Relaxed point defects in Sr4Bi2O (I4mm)

Each is one defect in a periodic cell, named by the atoms that it adds and removes. Nearby atoms may have rearranged, and its site needn't be the most stable one. Unless it was free, the lattice is the bulk crystal's, which may come from another functional.

One O vacancy (Bi16O7Sr32, charge +2), relaxed in r2SCAN+rVV10:
55
Lattice="-9.9889 0 0 0 -9.9889 0 -4.9945 -4.9945 17.528" pbc="T T T"
Bi -2.438 -7.552 0.467
Bi -7.547 -7.546 0.461
Bi -7.555 -2.435 0.468
Bi -2.444 -2.442 0.463
O -4.995 -4.993 2.615
O -4.995 -9.988 2.702
O -9.989 -4.994 2.702
Sr -4.994 -7.454 2.846
Sr -7.455 -4.994 2.847
Sr -2.534 -4.995 2.846
Sr -4.996 -2.533 2.848
Sr -7.325 -9.984 2.868
Sr -2.666 -9.992 2.869
Sr -9.985 -7.323 2.871
Sr -9.994 -2.664 2.867
Bi -7.522 -7.523 5.287
Bi -2.457 -7.531 5.282
Bi -7.53 -2.459 5.281
Bi -2.463 -2.466 5.287
Sr -4.994 -4.997 5.937
Sr -4.996 -9.991 5.967
Sr -9.988 -4.996 5.968
Sr -9.99 -9.991 6.141
Sr -12.493 -12.493 8.802
Sr -7.488 -12.492 8.805
Sr -12.493 -7.487 8.805
Sr -7.487 -7.486 8.803
Bi -4.997 -9.99 9.237
Bi -9.991 -4.996 9.237
Bi -4.997 -4.996 9.21
Bi -9.99 -9.99 9.325
O -12.485 -12.486 11.517
O -7.494 -12.486 11.516
O -12.485 -7.495 11.516
O -7.494 -7.495 11.52
Sr -4.995 -12.482 11.624
Sr -4.995 -7.5 11.626
Sr -12.48 -4.996 11.625
Sr -7.499 -4.996 11.626
Sr -9.99 -12.494 11.654
Sr -12.493 -9.99 11.654
Sr -7.488 -9.99 11.655
Sr -9.99 -7.488 11.655
Bi -4.994 -4.997 13.959
Bi -9.988 -9.993 14.099
Bi -4.994 -9.992 14.065
Bi -9.988 -4.998 14.066
Sr -12.475 -12.48 14.579
Sr -7.499 -12.481 14.582
Sr -12.476 -7.503 14.582
Sr -7.499 -7.503 14.578
Sr -4.995 -4.993 17.154
Sr -4.997 -9.99 17.421
Sr -9.989 -4.993 17.42
Sr -9.99 -9.988 17.483

One O vacancy (Bi16O7Sr32, charge +1, atomic moments summing to 0.2 μB), relaxed in r2SCAN+rVV10:
55
Lattice="-9.9889 0 0 0 -9.9889 0 -4.9945 -4.9945 17.528" pbc="T T T"
Bi -7.527 -7.526 0.452
Bi -2.466 -7.522 0.451
Bi -7.527 -2.462 0.451
Bi -2.464 -2.462 0.452
O -4.994 -4.994 2.635
O -4.994 -9.989 2.72
O -9.989 -4.994 2.72
Sr -7.376 -9.991 2.875
Sr -2.613 -9.986 2.875
Sr -4.995 -7.463 2.854
Sr -9.991 -7.375 2.875
Sr -7.463 -4.995 2.854
Sr -2.526 -4.993 2.855
Sr -9.986 -2.612 2.874
Sr -4.994 -2.525 2.855
Bi -7.5 -7.501 5.302
Bi -2.487 -7.502 5.301
Bi -7.497 -2.491 5.302
Bi -2.487 -2.489 5.302
Sr -4.993 -9.991 5.93
Sr -9.986 -4.995 5.93
Sr -4.991 -4.997 5.928
Sr -9.986 -9.991 6.036
Sr -7.493 -12.489 8.783
Sr -2.502 -12.489 8.782
Sr -7.493 -7.491 8.783
Sr -2.502 -7.491 8.783
Bi -4.998 -9.99 9.226
Bi -9.991 -4.996 9.226
Bi -4.996 -4.997 9.221
Bi -9.992 -9.99 9.273
O -12.487 -12.487 11.503
O -7.494 -12.487 11.502
O -12.487 -7.495 11.504
O -7.495 -7.495 11.507
Sr -9.991 -12.49 11.639
Sr -4.996 -12.483 11.628
Sr -12.49 -9.991 11.639
Sr -7.491 -9.991 11.64
Sr -9.991 -7.491 11.64
Sr -4.996 -7.498 11.629
Sr -12.483 -4.996 11.629
Sr -7.498 -4.997 11.629
Bi -4.994 -4.997 13.997
Bi -9.99 -9.991 14.085
Bi -4.994 -9.993 14.071
Bi -9.988 -4.997 14.071
Sr -12.476 -12.48 14.602
Sr -7.499 -12.48 14.603
Sr -12.476 -7.503 14.602
Sr -7.499 -7.503 14.601
Sr -4.997 -4.993 17.251
Sr -9.991 -9.987 17.499
Sr -4.996 -9.989 17.457
Sr -9.99 -4.994 17.457

One Bi vacancy (Bi15O8Sr32, charge +3), loosely relaxed in r2SCAN+rVV10:
55
Lattice="-9.9889 0 0 0 -9.9889 0 -4.9945 -4.9945 17.528" pbc="T T T"
Sr -5.001 -4.997 0.034
Sr -5.001 -9.982 0.058
Sr -9.997 -4.996 0.054
Bi -7.51 -7.496 0.474
Bi -2.498 -7.496 0.472
Bi -7.509 -2.487 0.476
Bi -2.498 -2.486 0.478
O -5.002 -9.988 2.771
O -9.997 -4.992 2.768
O -5.002 -4.993 2.831
Sr -7.487 -9.987 2.887
Sr -2.517 -9.987 2.886
Sr -9.996 -7.478 2.887
Sr -5.002 -7.496 2.892
Sr -7.504 -4.994 2.896
Sr -2.5 -4.994 2.894
Sr -9.996 -2.508 2.889
Sr -5.001 -2.492 2.896
O -9.997 -9.988 3.101
Bi -2.501 -7.494 5.346
Bi -7.5 -2.493 5.341
Bi -7.5 -7.493 5.351
Bi -2.502 -2.494 5.35
Sr -9.994 -9.99 5.581
Sr -5.001 -9.988 5.839
Sr -9.994 -4.994 5.834
Sr -4.999 -4.993 5.765
Sr -7.334 -7.336 8.705
Sr -2.664 -7.331 8.687
Sr -7.328 -2.66 8.688
Sr -2.659 -2.654 8.709
Bi -4.994 -9.99 9.18
Bi -9.989 -4.997 9.183
Bi -4.995 -4.997 9.205
O -7.526 -12.454 11.284
O -12.447 -12.45 11.273
O -12.45 -7.53 11.281
O -7.531 -7.533 11.273
Sr -4.996 -12.498 11.606
Sr -4.995 -7.484 11.608
Sr -12.497 -4.998 11.609
Sr -7.481 -4.996 11.608
Sr -9.988 -12.588 11.663
Sr -12.588 -9.99 11.665
Sr -7.391 -9.993 11.662
Sr -9.99 -7.395 11.666
Bi -9.987 -9.995 13.92
Bi -4.992 -4.998 14.027
Bi -4.993 -9.995 14.083
Bi -9.986 -4.997 14.08
Sr -12.499 -7.482 14.747
Sr -7.482 -7.489 14.747
Sr -12.493 -12.498 14.752
Sr -7.476 -12.504 14.755
Sr -5.004 -4.99 17.393

One Bi vacancy (Bi15O8Sr32, charge -3), relaxed in r2SCAN+rVV10:
55
Lattice="-9.9889 0 0 0 -9.9889 0 -4.9945 -4.9945 17.528" pbc="T T T"
Sr -5.009 -4.983 0
Bi -7.492 -7.473 0.416
Bi -2.511 -7.483 0.408
Bi -7.487 -2.505 0.418
Bi -2.522 -2.5 0.418
O -9.994 -9.988 2.447
O -4.999 -9.985 2.67
O -9.997 -4.995 2.67
O -5.004 -4.99 2.732
Sr -7.534 -9.987 2.88
Sr -2.466 -9.989 2.881
Sr -9.994 -7.528 2.881
Sr -4.997 -7.5 2.872
Sr -7.513 -4.99 2.88
Sr -2.493 -4.996 2.873
Sr -9.996 -2.46 2.881
Sr -5.003 -2.48 2.878
Bi -7.517 -7.511 5.301
Bi -2.491 -7.506 5.302
Bi -7.532 -2.46 5.325
Bi -2.482 -2.476 5.299
Sr -4.987 -9.986 5.946
Sr -9.996 -5.01 5.948
Sr -5.004 -4.988 5.858
Sr -9.993 -9.985 6.757
Sr -2.528 -7.465 8.741
Sr -7.409 -7.404 8.76
Sr -2.589 -2.585 8.757
Sr -7.491 -2.503 8.77
Bi -5.01 -9.991 9.181
Bi -9.995 -4.976 9.18
Bi -5.001 -4.99 9.202
O -12.503 -12.506 11.478
O -7.495 -12.487 11.532
Sr -12.434 -10.006 11.514
O -12.476 -7.505 11.48
Sr -9.974 -7.549 11.508
O -7.474 -7.478 11.459
Sr -9.997 -12.459 11.557
Sr -5.001 -12.469 11.634
Sr -7.524 -9.984 11.552
Sr -4.983 -7.519 11.619
Sr -12.464 -5.011 11.621
Sr -7.514 -4.993 11.632
Bi -9.986 -9.993 14.079
Bi -4.979 -9.992 14.053
Bi -9.987 -5.018 14.053
Bi -4.986 -5.011 14.055
Sr -12.456 -12.465 14.567
Sr -7.526 -12.456 14.565
Sr -12.444 -7.537 14.575
Sr -7.517 -7.526 14.575
Sr -5.003 -9.986 17.523
Sr -9.995 -4.992 17.522
Sr -5.006 -4.989 17.485

One Bi vacancy (Bi15O8Sr32, charge +1), loosely relaxed in r2SCAN+rVV10:
55
Lattice="-9.9889 0 0 0 -9.9889 0 -4.9945 -4.9945 17.528" pbc="T T T"
Sr -5.002 -9.992 0.034
Sr -9.991 -4.997 0.027
Sr -5.002 -4.995 0.023
Sr -9.991 -0.004 0.012
Bi -7.489 -7.49 0.46
Bi -2.507 -7.488 0.461
Bi -7.49 -2.505 0.451
Bi -2.509 -2.505 0.461
O -9.992 -9.99 2.639
O -9.993 -4.995 2.747
O -4.997 -9.991 2.751
O -4.999 -4.995 2.8
Sr -7.509 -9.993 2.87
Sr -2.486 -9.992 2.876
Sr -9.992 -7.506 2.875
Sr -4.999 -7.5 2.871
Sr -7.503 -4.995 2.872
Sr -2.493 -4.996 2.875
Sr -9.992 -2.483 2.876
Sr -5 -2.491 2.87
Bi -7.508 -7.515 5.338
Bi -2.486 -7.512 5.324
Bi -7.51 -2.48 5.332
Bi -2.484 -2.482 5.333
Sr -4.994 -9.993 5.847
Sr -9.991 -4.996 5.843
Sr -4.997 -4.995 5.825
Sr -9.993 -9.992 6.066
Sr -2.571 -7.423 8.731
Sr -7.43 -2.567 8.731
Sr -7.431 -7.425 8.762
Sr -2.567 -2.563 8.762
Bi -5.001 -9.99 9.186
Bi -9.993 -4.994 9.181
Bi -4.999 -4.995 9.195
O -12.475 -12.471 11.357
O -7.504 -12.472 11.368
O -12.477 -7.5 11.374
O -7.506 -7.502 11.36
Sr -9.99 -12.493 11.586
Sr -4.999 -12.485 11.621
Sr -12.5 -9.983 11.588
Sr -7.486 -9.988 11.59
Sr -9.995 -7.484 11.587
Sr -4.997 -7.492 11.623
Sr -12.491 -4.993 11.621
Sr -7.494 -4.99 11.616
Bi -9.989 -9.988 14.01
Bi -5 -9.989 14.048
Bi -9.991 -4.996 14.05
Bi -5 -4.995 14.058
Sr -12.489 -12.481 14.703
Sr -7.499 -12.477 14.705
Sr -12.486 -7.5 14.709
Sr -7.495 -7.499 14.702

One Bi vacancy (Bi15O8Sr32, charge -1, atomic moments summing to 0.4 μB), relaxed in r2SCAN+rVV10:
55
Lattice="-9.9889 0 0 0 -9.9889 0 -4.9945 -4.9945 17.528" pbc="T T T"
Sr -9.991 -4.99 0.016
Sr -5.005 -4.986 0.018
Sr -5.002 -0.006 0.015
Bi -7.488 -7.482 0.434
Bi -2.512 -7.481 0.429
Bi -7.49 -2.505 0.444
Bi -2.511 -2.505 0.433
O -9.993 -9.988 2.493
O -4.998 -9.988 2.696
O -9.995 -4.996 2.697
O -5.004 -4.99 2.752
Sr -7.528 -9.987 2.887
Sr -2.471 -9.99 2.875
Sr -9.993 -7.522 2.876
Sr -5.002 -7.498 2.862
Sr -7.508 -4.991 2.872
Sr -2.495 -4.991 2.862
Sr -9.996 -2.465 2.886
Sr -5.002 -2.485 2.87
Bi -7.501 -7.508 5.313
Bi -2.501 -7.493 5.286
Bi -7.52 -2.473 5.336
Bi -2.485 -2.491 5.316
Sr -4.968 -9.99 5.902
Sr -9.992 -5.025 5.902
Sr -5.002 -4.99 5.856
Sr -10.048 -9.931 6.53
Sr -2.531 -7.463 8.71
Sr -7.443 -7.417 8.763
Sr -7.466 -2.528 8.776
Sr -2.575 -2.549 8.765
Bi -5.052 -9.993 9.187
Bi -5.004 -4.988 9.198
Bi -9.992 -4.938 9.188
O -12.491 -12.495 11.434
O -12.47 -7.51 11.404
O -7.486 -7.491 11.422
O -7.49 -12.493 11.478
Sr -12.433 -10 11.513
Sr -9.981 -7.55 11.509
Sr -9.988 -12.475 11.603
Sr -4.995 -12.478 11.633
Sr -7.508 -9.994 11.599
Sr -4.983 -7.513 11.607
Sr -12.469 -5.01 11.609
Sr -7.504 -4.999 11.631
Bi -9.995 -9.985 14.068
Bi -4.975 -9.988 14.06
Bi -9.992 -5.02 14.06
Bi -4.989 -5.007 14.05
Sr -12.471 -12.47 14.618
Sr -7.508 -12.473 14.61
Sr -12.456 -7.526 14.632
Sr -7.511 -7.511 14.625
Sr -4.996 -4.998 17.506

One Bi vacancy (Bi15O8Sr32, charge +2, atomic moments summing to 0.2 μB), loosely relaxed in r2SCAN+rVV10:
55
Lattice="-9.9889 0 0 0 -9.9889 0 -4.9945 -4.9945 17.528" pbc="T T T"
Sr -5.002 -9.993 0.039
Sr -9.993 -4.991 0.041
Sr -5.003 -4.991 0.031
Bi -7.511 -7.506 0.483
Bi -2.49 -7.504 0.482
Bi -7.511 -2.483 0.478
Bi -2.489 -2.482 0.483
O -4.999 -9.99 2.776
O -9.995 -4.997 2.778
O -5.001 -4.995 2.753
Sr -7.496 -9.99 2.9
Sr -2.503 -9.991 2.906
Sr -9.992 -7.494 2.907
Sr -5.001 -7.495 2.899
Sr -7.5 -4.995 2.893
Sr -2.5 -4.993 2.897
Sr -9.994 -2.501 2.898
Sr -4.999 -2.496 2.893
O -9.994 -9.992 3.134
Bi -7.493 -7.494 5.339
Bi -2.505 -7.488 5.332
Bi -7.497 -2.497 5.333
Bi -2.499 -2.501 5.338
Sr -9.993 -9.988 5.637
Sr -4.996 -9.988 5.834
Sr -9.992 -4.998 5.838
Sr -4.996 -4.997 5.806
Sr -7.391 -7.385 8.726
Sr -2.61 -7.378 8.704
Sr -7.386 -2.608 8.702
Sr -2.604 -2.603 8.727
Bi -4.997 -9.988 9.179
Bi -9.991 -4.994 9.177
Bi -4.997 -4.994 9.21
O -12.463 -12.462 11.302
O -7.517 -12.465 11.307
O -12.465 -7.516 11.311
O -7.519 -7.518 11.301
Sr -9.989 -12.535 11.615
Sr -4.999 -12.488 11.611
Sr -12.536 -9.988 11.617
Sr -7.447 -9.992 11.616
Sr -4.996 -7.49 11.612
Sr -9.993 -7.443 11.615
Sr -12.489 -4.997 11.61
Sr -7.493 -4.994 11.61
Bi -9.991 -9.989 13.971
Bi -4.995 -4.996 14.032
Bi -4.996 -9.991 14.056
Bi -9.989 -4.996 14.058
Sr -12.485 -12.487 14.72
Sr -7.493 -12.487 14.717
Sr -12.488 -7.492 14.724
Sr -7.494 -7.496 14.723
Sr -4.999 -4.997 17.427

One Bi vacancy (Bi15O8Sr32, charge -2, atomic moments summing to 0.7 μB), loosely relaxed in r2SCAN+rVV10:
55
Lattice="-9.9889 0 0 0 -9.9889 0 -4.9945 -4.9945 17.528" pbc="T T T"
Sr -5.003 -9.984 0.005
Sr -5.003 -4.998 0.015
Sr -0.003 -4.998 0.007
Bi -7.492 -7.488 0.421
Bi -2.504 -7.489 0.42
Bi -7.492 -2.499 0.424
Bi -2.504 -2.498 0.427
O -9.991 -9.99 2.459
O -4.997 -9.99 2.664
O -9.993 -4.995 2.666
O -4.997 -4.996 2.681
Sr -7.527 -9.988 2.885
Sr -2.467 -9.987 2.885
Sr -9.992 -7.525 2.883
Sr -4.998 -7.5 2.856
Sr -7.503 -4.998 2.855
Sr -2.493 -4.996 2.861
Sr -9.989 -2.465 2.887
Sr -4.997 -2.49 2.859
Bi -7.501 -7.495 5.311
Bi -2.495 -7.497 5.291
Bi -7.491 -2.501 5.287
Bi -2.495 -2.491 5.308
Sr -4.992 -9.993 5.942
Sr -9.988 -4.998 5.941
Sr -4.995 -4.994 5.86
Sr -9.994 -9.989 6.694
Sr -7.475 -2.517 8.746
Sr -7.459 -7.455 8.775
Sr -2.528 -7.467 8.751
Sr -2.537 -2.533 8.779
Bi -4.997 -9.987 9.219
Bi -9.995 -4.996 9.216
Bi -5.001 -4.992 9.208
O -12.491 -12.486 11.47
O -7.498 -12.488 11.512
Sr -9.99 -12.421 11.517
Sr -12.427 -9.987 11.517
Sr -7.563 -9.993 11.516
Sr -9.995 -7.557 11.519
O -12.492 -7.492 11.492
O -7.498 -7.494 11.455
Sr -5.002 -12.458 11.611
Sr -4.997 -7.521 11.611
Sr -12.463 -4.997 11.612
Sr -7.526 -4.994 11.61
Bi -4.995 -9.99 14.048
Bi -9.992 -5.001 14.048
Bi -4.998 -4.998 14.034
Bi -9.994 -9.988 14.104
Sr -12.47 -12.471 14.615
Sr -7.511 -12.471 14.603
Sr -12.472 -7.511 14.613
Sr -7.509 -7.51 14.615
Sr -4.994 -4.989 17.5

One Sr vacancy (Bi16O8Sr31, charge -2), loosely relaxed in r2SCAN+rVV10:
55
Lattice="-9.9889 0 0 0 -9.9889 0 -4.9945 -4.9945 17.528" pbc="T T T"
Sr -5.003 -9.996 0.076
Sr -5.008 -4.987 0.078
Sr -9.983 -9.851 0.17
Sr -9.98 -5.13 0.17
Bi -7.433 -7.493 0.388
Bi -2.565 -7.49 0.395
Bi -7.502 -2.494 0.486
Bi -2.494 -2.497 0.484
O -9.992 -10.107 2.756
O -4.996 -9.968 2.767
O -4.996 -5.012 2.767
O -9.99 -4.878 2.756
Sr -7.611 -9.797 2.872
Sr -2.384 -9.799 2.885
Sr -4.999 -7.49 2.881
Sr -7.608 -5.189 2.865
Sr -2.381 -5.185 2.885
Sr -9.99 -2.498 2.882
Sr -4.998 -2.495 2.882
Bi -7.503 -2.496 5.289
Bi -2.487 -2.501 5.284
Bi -7.427 -7.497 5.377
Bi -2.562 -7.492 5.374
Sr -9.995 -9.855 5.699
Sr -9.993 -5.132 5.701
Sr -4.989 -10.003 5.806
Sr -4.993 -4.985 5.807
Sr -7.479 -7.491 8.739
Sr -2.517 -7.49 8.74
Sr -7.507 -2.497 8.701
Sr -2.489 -2.5 8.704
Bi -9.992 -9.985 9.169
Bi -4.997 -10 9.208
Bi -9.991 -4.998 9.169
Bi -4.998 -4.984 9.208
O -7.498 -12.485 11.446
O -12.49 -7.491 11.431
O -7.488 -7.49 11.43
O -12.483 -12.486 11.454
Sr -9.99 -12.487 11.593
Sr -4.996 -12.487 11.61
Sr -12.487 -9.986 11.606
Sr -7.494 -9.986 11.608
Sr -9.989 -7.492 11.603
Sr -4.995 -7.492 11.621
Sr -12.487 -4.997 11.606
Sr -7.494 -4.995 11.607
Bi -9.991 -9.975 14.054
Bi -4.992 -9.99 14.084
Bi -9.989 -5.014 14.054
Bi -4.995 -4.998 14.084
Sr -12.468 -12.491 14.649
Sr -7.507 -12.487 14.64
Sr -12.503 -7.494 14.712
Sr -7.474 -7.495 14.707

One Sr vacancy (Bi16O8Sr31, charge -1, atomic moments summing to 0.7 μB), loosely relaxed in r2SCAN+rVV10:
55
Lattice="-9.9889 0 0 0 -9.9889 0 -4.9945 -4.9945 17.528" pbc="T T T"
Sr -5.002 -9.996 0.081
Sr -5.005 -4.99 0.083
Sr -9.976 -9.852 0.173
Sr -9.972 -5.137 0.176
Bi -7.426 -7.5 0.382
Bi -2.56 -7.495 0.385
Bi -7.496 -2.5 0.494
Bi -2.49 -2.504 0.49
O -9.989 -10.106 2.756
O -4.991 -9.969 2.781
O -4.994 -5.013 2.783
O -9.988 -4.878 2.76
Sr -7.61 -9.799 2.863
Sr -2.38 -9.795 2.892
Sr -4.997 -7.491 2.876
Sr -7.608 -5.191 2.857
Sr -2.378 -5.187 2.885
Sr -9.992 -2.497 2.882
Sr -4.994 -2.496 2.883
Bi -7.504 -2.491 5.284
Bi -2.488 -2.496 5.275
Bi -7.429 -7.49 5.369
Bi -2.566 -7.485 5.374
Sr -10.007 -9.849 5.694
Sr -10.001 -5.13 5.696
Sr -4.986 -10.004 5.795
Sr -4.989 -4.981 5.797
Sr -7.478 -7.493 8.748
Sr -2.509 -7.492 8.745
Sr -12.471 -2.505 8.72
Sr -7.504 -2.503 8.719
Bi -9.987 -9.988 9.171
Bi -4.995 -10.004 9.21
Bi -9.986 -5.001 9.169
Bi -4.996 -4.99 9.207
O -12.491 -7.493 11.431
O -7.49 -7.491 11.435
O -12.483 -12.487 11.469
O -7.497 -12.485 11.461
Sr -9.99 -12.489 11.584
Sr -4.996 -12.489 11.605
Sr -12.488 -9.986 11.601
Sr -7.494 -9.985 11.604
Sr -9.991 -7.491 11.599
Sr -4.996 -7.492 11.621
Sr -12.488 -4.998 11.601
Sr -7.495 -4.996 11.602
Bi -9.997 -9.977 14.051
Bi -5.001 -9.992 14.08
Bi -9.997 -5.005 14.053
Bi -5.001 -4.99 14.082
Sr -12.478 -12.484 14.649
Sr -7.515 -12.483 14.639
Sr -12.512 -7.488 14.706
Sr -7.485 -7.488 14.697

One interstitial O atom (Bi16O9Sr32, charge -2), relaxed in r2SCAN+rVV10:
57
Lattice="-9.9889 0 0 0 -9.9889 0 -4.9945 -4.9945 17.528" pbc="T T T"
Bi -7.497 -7.496 0.471
Bi -7.495 -2.491 0.473
Bi -2.504 -7.662 0.667
Bi -2.496 -2.324 0.667
Sr -7.495 -4.995 2.841
Sr -7.495 -9.99 2.962
Sr -9.979 -7.491 2.97
Sr -5.005 -7.49 2.968
Sr -9.982 -2.508 2.969
Sr -5.007 -2.507 2.963
Sr -2.5 -9.989 3.098
Sr -2.499 -4.999 3.055
O -9.971 -9.994 3.203
O -5.019 -9.993 3.201
O -9.994 -4.999 3.206
O -4.995 -4.998 3.205
Bi -7.495 -7.482 5.356
Bi -2.502 -7.481 5.39
Bi -7.489 -2.512 5.355
Bi -2.495 -2.508 5.392
Sr -9.958 -9.989 5.803
Sr -5.026 -9.987 5.804
Sr -9.958 -4.998 5.803
Sr -5.026 -4.999 5.804
Sr -7.492 -7.459 8.761
Sr -2.494 -7.466 8.753
Sr -7.493 -2.532 8.762
Sr -2.494 -2.527 8.753
Bi -9.976 -9.991 9.16
Bi -5.001 -9.991 9.159
Bi -9.977 -4.999 9.194
Bi -5.007 -4.995 9.196
O -12.485 -12.512 11.368
O -7.49 -12.486 11.352
O -12.485 -7.473 11.367
O -7.491 -7.5 11.354
Sr -12.484 -9.992 11.452
Sr -7.49 -9.994 11.499
Sr -9.98 -12.502 11.585
Sr -5 -12.499 11.589
Sr -9.981 -7.479 11.587
Sr -5 -7.481 11.589
Sr -12.484 -4.998 11.609
Sr -7.49 -4.998 11.698
Bi -10.157 -9.994 13.887
Bi -4.824 -9.989 13.893
Bi -9.995 -5.003 14.078
Bi -4.978 -4.998 14.073
Sr -12.482 -12.483 14.635
Sr -12.485 -7.505 14.634
Sr -7.487 -12.04 14.842
Sr -7.494 -7.943 14.842
O -7.493 -9.992 16.038
Sr -9.541 -9.987 17.235
Sr -5.446 -9.994 17.239
Sr -9.983 -4.991 17.439
Sr -5.011 -4.997 17.436

One interstitial O atom (Bi16O9Sr32, charge -3, atomic moments summing to 0.2 μB), relaxed in r2SCAN+rVV10:
57
Lattice="-9.9889 0 0 0 -9.9889 0 -4.9945 -4.9945 17.528" pbc="T T T"
Bi -7.443 -7.493 0.542
Bi -7.493 -2.476 0.477
Bi -2.549 -7.651 0.728
Bi -2.488 -2.311 0.654
Sr -7.489 -4.987 2.85
Sr -9.976 -2.498 2.923
Sr -7.497 -9.993 2.959
Sr -9.977 -7.49 2.993
Sr -5.012 -7.492 3.017
Sr -2.496 -4.992 3.038
Sr -5.001 -2.503 2.958
Sr -2.498 -9.996 3.097
O -9.969 -9.987 3.246
O -5.021 -10.002 3.249
O -9.989 -4.994 3.225
O -4.991 -4.988 3.235
Bi -7.496 -7.48 5.38
Bi -2.492 -7.475 5.411
Bi -7.495 -2.512 5.362
Bi -2.493 -2.512 5.402
Sr -9.953 -10 5.81
Sr -5.031 -10.004 5.81
Sr -9.956 -4.985 5.803
Sr -5.024 -4.983 5.807
Sr -12.476 -7.468 8.753
Sr -7.499 -7.466 8.762
Sr -12.478 -2.526 8.753
Sr -7.504 -2.532 8.766
Bi -5.015 -9.999 9.148
Bi -9.965 -9.998 9.166
Bi -9.972 -4.991 9.194
Bi -5.01 -4.991 9.173
O -12.49 -12.515 11.304
O -7.493 -12.492 11.329
O -12.475 -7.472 11.3
O -7.5 -7.503 11.321
Sr -12.481 -9.994 11.446
Sr -7.496 -9.998 11.517
Sr -4.998 -7.482 11.532
Sr -9.991 -12.501 11.63
Sr -4.998 -12.498 11.56
Sr -9.986 -7.489 11.595
Sr -12.484 -4.999 11.603
Sr -7.496 -5.003 11.696
Bi -4.828 -9.947 13.825
Bi -10.172 -10.006 13.894
Bi -4.981 -5.052 14.007
Bi -10.007 -5.003 14.072
Sr -12.645 -12.458 14.734
Sr -12.494 -7.513 14.657
Sr -7.384 -12.082 14.878
Sr -7.469 -7.96 14.859
O -7.476 -10.009 16.04
Sr -5.4 -10.094 17.199
Sr -9.529 -10.009 17.217
Sr -5.029 -14.82 17.346
Sr -9.981 -4.984 17.433

One interstitial Bi atom (Bi17O8Sr32, charge +1), loosely relaxed in r2SCAN+rVV10:
57
Lattice="-9.9889 0 0 0 -9.9889 0 -4.9945 -4.9945 17.528" pbc="T T T"
Sr -0.185 -5.062 0.015
Sr -4.226 -5.055 0.217
Bi -7.5 -7.888 0.481
Bi -2.39 -7.727 0.517
Bi -2.369 -2.418 0.532
Bi -7.496 -2.281 0.469
O -9.905 -5.074 2.652
Sr -7.384 -5.071 2.742
O -4.833 -5.075 2.695
Sr -9.911 -7.589 2.939
Sr -4.922 -7.595 2.932
Sr -9.913 -2.556 2.947
Sr -4.915 -2.553 2.929
Sr -2.423 -10.066 3.038
Sr -7.436 -10.07 3.083
Sr -2.363 -5.075 3.081
O -9.931 -10.066 3.311
O -4.928 -10.069 3.251
Bi -7.423 -7.499 5.347
Bi -7.422 -2.662 5.324
Bi -2.435 -7.525 5.383
Bi -2.435 -2.626 5.364
Sr -9.957 -10.059 5.836
Sr -4.942 -10.06 5.816
Sr -4.976 -5.081 5.948
Sr -9.883 -5.082 5.971
Sr -2.578 -7.573 8.738
Sr -7.565 -2.555 8.659
Sr -2.572 -2.551 8.668
Sr -7.571 -7.564 8.786
Bi -5.073 -10.079 9.226
Bi -10.106 -10.082 9.266
Bi -10.096 -5.032 9.271
Bi -5.074 -5.032 9.256
O -7.607 -7.559 11.484
Sr -7.596 -10.058 11.62
Sr -5.113 -7.576 11.626
Sr -12.596 -5.058 11.641
Sr -7.594 -5.059 11.634
Sr -10.096 -12.566 11.7
Sr -5.11 -12.534 11.664
Sr -12.6 -10.06 11.7
O -12.592 -7.558 11.744
Sr -10.089 -7.547 11.658
O -7.608 -12.551 11.832
O -12.596 -12.554 11.89
Bi -5.13 -5.085 14.023
Bi -10.05 -10.034 14.144
Bi -5.217 -10.024 14.051
Bi -10.077 -5.088 14.063
Sr -12.68 -12.633 14.459
Sr -7.555 -12.569 14.488
Sr -12.663 -7.493 14.466
Sr -7.544 -7.535 14.627
Bi -12.055 -10.082 16.649
Sr -5.055 -5.065 17.307
Sr -9.893 -5.065 17.358

One interstitial Bi atom (Bi17O8Sr32, charge +3), loosely relaxed in r2SCAN+rVV10:
57
Lattice="-9.9889 0 0 0 -9.9889 0 -4.9945 -4.9945 17.528" pbc="T T T"
Sr -5.044 -4.998 0.011
Sr -0.055 -4.995 0.008
Bi -7.543 -7.543 0.538
Bi -2.548 -7.516 0.457
Bi -2.542 -2.478 0.452
Bi -7.541 -2.446 0.534
Sr -2.545 -9.992 2.745
O -10.024 -4.997 2.694
O -5.055 -4.996 2.678
Sr -7.54 -4.994 2.811
Sr -2.546 -4.995 2.837
Sr -10.057 -7.486 2.875
Sr -5.026 -7.485 2.875
Sr -10.054 -2.506 2.883
Sr -5.022 -2.508 2.874
Sr -7.54 -9.991 3.009
O -10.066 -9.99 3.138
O -5.013 -9.993 3.133
Bi -2.544 -7.397 5.308
Bi -2.544 -2.595 5.311
Bi -7.534 -7.393 5.398
Bi -7.527 -2.611 5.404
Sr -10.425 -9.986 5.613
Sr -4.665 -9.998 5.612
Sr -10.12 -4.999 5.943
Sr -4.957 -4.994 5.952
Bi -7.552 -9.997 7.236
Sr -2.553 -7.418 8.774
Sr -2.555 -2.556 8.769
Sr -7.558 -7.154 8.954
Sr -7.539 -2.833 8.951
Bi -10.063 -9.976 9.148
Bi -5.041 -9.98 9.148
Bi -10.09 -4.989 9.285
Bi -5.003 -4.993 9.283
O -12.54 -12.451 11.368
O -12.543 -7.52 11.375
O -7.544 -12.506 11.5
O -7.551 -7.465 11.507
Sr -7.546 -9.985 11.6
Sr -10.06 -12.496 11.675
Sr -5.031 -12.501 11.684
Sr -12.54 -9.988 11.683
Sr -10.064 -7.472 11.684
Sr -5.032 -7.474 11.682
Sr -12.545 -4.992 11.672
Sr -7.543 -4.991 11.84
Bi -10.055 -9.988 14.062
Bi -5.04 -9.987 14.062
Bi -10.075 -4.99 14.092
Bi -5.017 -4.994 14.093
Sr -12.537 -12.477 14.74
Sr -7.541 -12.446 14.676
Sr -12.542 -7.499 14.74
Sr -7.546 -7.53 14.672
Sr -10.064 -4.995 17.41
Sr -5.023 -4.993 17.405
